Relaxed structures: monolayer ZrSe2 on Ta(111)

The learned potential PET-MAD placed the sheet on the contact. DFT then relaxed the sheet and the contact's outer planes.

The sheet on a slab of the contact (Se26Ta72Zr13), relaxed in r2SCAN+rVV10:
111
Lattice="-3.7923 13.1369 0 -9.4808 -9.8527 0 0 0 25.7014" pbc="T T F"
Ta -8.849 -7.298 7.058
Ta -5.689 -4.014 7.058
Ta -10.113 -2.919 7.058
Ta -2.528 -0.73 7.058
Ta -6.953 0.365 7.058
Ta -11.377 1.46 7.058
Ta -3.792 3.649 7.058
Ta -8.217 4.744 7.058
Ta -5.056 8.028 7.058
Ta -6.32 -6.568 7.782
Ta -3.16 -3.284 7.782
Ta -7.585 -2.19 7.782
Ta 0 0 7.782
Ta -4.424 1.095 7.782
Ta -8.849 2.189 7.782
Ta -1.264 4.379 7.782
Ta -5.689 5.474 7.782
Ta -2.528 8.758 7.782
Ta -8.217 -4.744 8.595
Ta -5.056 -1.46 8.595
Ta -9.481 -0.365 8.595
Ta -1.896 1.825 8.595
Ta -6.321 2.919 8.595
Ta -10.745 4.014 8.595
Ta -3.16 6.204 8.595
Ta -7.585 7.298 8.595
Ta -4.424 10.582 8.595
Ta -8.849 -7.298 9.718
Ta -5.689 -4.014 9.718
Ta -10.113 -2.919 9.718
Ta -2.528 -0.73 9.718
Ta -6.953 0.365 9.718
Ta -11.377 1.46 9.718
Ta -3.792 3.649 9.718
Ta -8.217 4.744 9.718
Ta -5.056 8.028 9.718
Ta -6.321 -6.569 10.61
Ta -3.16 -3.284 10.61
Ta -7.585 -2.19 10.61
Ta 0 0 10.61
Ta -4.424 1.095 10.61
Ta -8.849 2.189 10.61
Ta -1.264 4.379 10.61
Ta -5.689 5.474 10.61
Ta -2.528 8.758 10.61
Ta -8.217 -4.744 11.623
Ta -5.056 -1.46 11.623
Ta -9.481 -0.365 11.623
Ta -1.896 1.825 11.623
Ta -6.321 2.919 11.623
Ta -10.745 4.014 11.623
Ta -3.16 6.204 11.623
Ta -7.585 7.298 11.623
Ta -4.424 10.582 11.623
Ta -11.354 1.466 12.446
Ta -8.847 -7.362 12.496
Ta -8.215 4.776 12.505
Ta -5.68 -4.046 12.563
Ta -10.114 -2.906 12.586
Ta -2.438 -0.674 12.57
Ta -7.066 0.408 12.551
Ta -3.77 3.585 12.606
Ta -5.045 8.046 12.611
Ta -10.671 -5.496 13.308
Ta -11.974 -1.015 13.335
Ta -5.658 5.42 13.263
Ta -6.39 -6.551 13.41
Ta -3.185 -3.163 13.396
Ta -7.512 -2.208 13.426
Ta -4.567 0.893 13.438
Ta -8.963 2.394 13.652
Ta -13.097 3.176 13.737
Se -5.213 -1.563 14.849
Se -6.868 1.697 14.947
Se -9.213 -7.703 15.044
Se -7.137 -4.604 14.998
Se -1.579 -1.615 14.982
Se -11.111 1.596 14.991
Se -8.954 4.943 15.031
Se -9.441 -1.653 15.134
Se -3.298 2.237 15.267
Se -6.978 8.163 15.312
Se -3.576 8.227 15.592
Se -5.121 5.09 15.702
Se -1.629 5.225 15.677
Zr -11.139 3.938 16.432
Zr -1.501 0.648 16.537
Zr -8.963 0.721 16.527
Zr -3.425 -2.574 16.749
Zr -7.135 -2.549 16.707
Zr -5.228 0.684 16.721
Zr -9.122 7.281 16.689
Zr -7.222 3.745 16.751
Zr -3.446 10.657 16.819
Zr -9.084 -5.859 16.976
Zr -10.933 -2.457 17.221
Zr -5.397 7.306 17.345
Zr -3.369 3.896 17.373
Se -9.253 2.84 18.109
Se -7.12 -7.091 18.202
Se -7.191 -0.382 18.198
Se -3.344 -0.386 18.241
Se -12.889 3.024 18.217
Se -5.301 -3.694 18.271
Se -10.936 -0.133 18.356
Se -7.391 6.016 18.39
Se -8.918 -3.652 18.469
Se -5.424 2.736 18.501
Se -1.327 2.735 18.5
Se -5.327 9.656 18.5
Se -3.372 6.211 18.758

The sheet on a slab of the contact (Se26Ta81Zr13), relaxed in r2SCAN+rVV10:
120
Lattice="-3.7923 13.1369 0 -9.4808 -9.8527 0 0 0 26.6906" pbc="T T F"
Ta -8.217 -4.744 7.026
Ta -5.056 -1.46 7.026
Ta -9.481 -0.365 7.026
Ta -1.896 1.825 7.026
Ta -6.321 2.919 7.026
Ta -10.745 4.014 7.026
Ta -3.16 6.204 7.026
Ta -7.585 7.298 7.026
Ta -4.424 10.582 7.026
Ta -8.849 -7.298 7.802
Ta -5.689 -4.014 7.802
Ta -10.113 -2.919 7.802
Ta -2.528 -0.73 7.802
Ta -6.953 0.365 7.802
Ta -11.377 1.46 7.802
Ta -3.792 3.649 7.802
Ta -8.217 4.744 7.802
Ta -5.056 8.028 7.802
Ta -6.32 -6.568 8.591
Ta -3.16 -3.284 8.591
Ta -7.585 -2.19 8.591
Ta 0 0 8.591
Ta -4.424 1.095 8.591
Ta -8.849 2.189 8.591
Ta -1.264 4.379 8.591
Ta -5.689 5.474 8.591
Ta -2.528 8.758 8.591
Ta -8.217 -4.744 9.716
Ta -5.056 -1.46 9.716
Ta -9.481 -0.365 9.716
Ta -1.896 1.825 9.716
Ta -6.321 2.919 9.716
Ta -10.745 4.014 9.716
Ta -3.16 6.204 9.716
Ta -7.585 7.298 9.716
Ta -4.424 10.582 9.716
Ta -8.849 -7.298 10.618
Ta -5.689 -4.014 10.618
Ta -10.113 -2.919 10.618
Ta -2.528 -0.73 10.618
Ta -6.953 0.365 10.618
Ta -11.377 1.46 10.618
Ta -3.792 3.649 10.618
Ta -8.217 4.744 10.618
Ta -5.056 8.028 10.618
Ta -6.321 -6.569 11.557
Ta -3.16 -3.284 11.557
Ta -7.585 -2.19 11.557
Ta 0 0 11.557
Ta -4.424 1.095 11.557
Ta -8.849 2.189 11.557
Ta -1.264 4.379 11.557
Ta -5.689 5.474 11.557
Ta -2.528 8.758 11.557
Ta -8.217 -4.744 12.641
Ta -5.056 -1.46 12.641
Ta -9.481 -0.365 12.641
Ta -1.896 1.825 12.641
Ta -6.321 2.919 12.641
Ta -10.745 4.014 12.641
Ta -3.16 6.204 12.641
Ta -7.585 7.298 12.641
Ta -4.424 10.582 12.641
Ta -8.878 -7.318 13.421
Ta -5.687 -4.128 13.528
Ta -10.085 -2.913 13.539
Ta -2.426 -0.651 13.507
Ta -6.989 0.37 13.51
Ta -11.345 1.443 13.466
Ta -3.773 3.619 13.549
Ta -8.269 4.774 13.463
Ta -5.136 8.048 13.554
Ta -2.614 8.735 14.222
Ta -10.712 -5.457 14.282
Ta -5.686 5.414 14.259
Ta -3.285 -3.044 14.402
Ta -7.443 -2.221 14.365
Ta -4.489 0.99 14.389
Ta -8.788 2.235 14.383
Ta -6.538 -6.694 14.728
Ta -13.022 3.261 14.666
Se -1.447 -1.453 15.939
Se -5.052 -1.299 15.946
Se -8.871 -7.635 15.98
Se -6.91 -4.411 15.966
Se -6.748 1.862 15.994
Se -10.825 1.981 16.006
Se -8.443 5.216 16.037
Se -3.058 2.362 16.152
Se -6.555 8.31 16.249
Se -9.035 -1.377 16.31
Se -10.708 -4.372 16.608
Se -4.806 5.317 16.661
Se -3.143 8.421 16.669
Zr -10.656 4.348 17.462
Zr -8.807 7.507 17.544
Zr -1.206 0.821 17.558
Zr -3.098 -2.406 17.744
Zr -4.964 0.848 17.726
Zr -8.749 0.932 17.679
Zr -3.262 10.926 17.7
Zr -8.627 -5.67 17.794
Zr -6.855 -2.37 17.772
Zr -6.885 4.183 17.957
Zr -2.994 4.072 18.223
Zr -10.577 -2.296 18.331
Zr -5.072 7.512 18.333
Se -12.514 3.249 19.13
Se -6.747 -6.803 19.229
Se -3.056 -0.178 19.228
Se -8.917 3.097 19.2
Se -4.98 -3.516 19.253
Se -6.888 -0.164 19.275
Se -10.709 0.072 19.372
Se -0.968 2.947 19.369
Se -8.59 -3.546 19.497
Se -5.057 2.959 19.468
Se -7.083 6.315 19.484
Se -5.009 9.857 19.488
Se -3.069 6.349 19.727
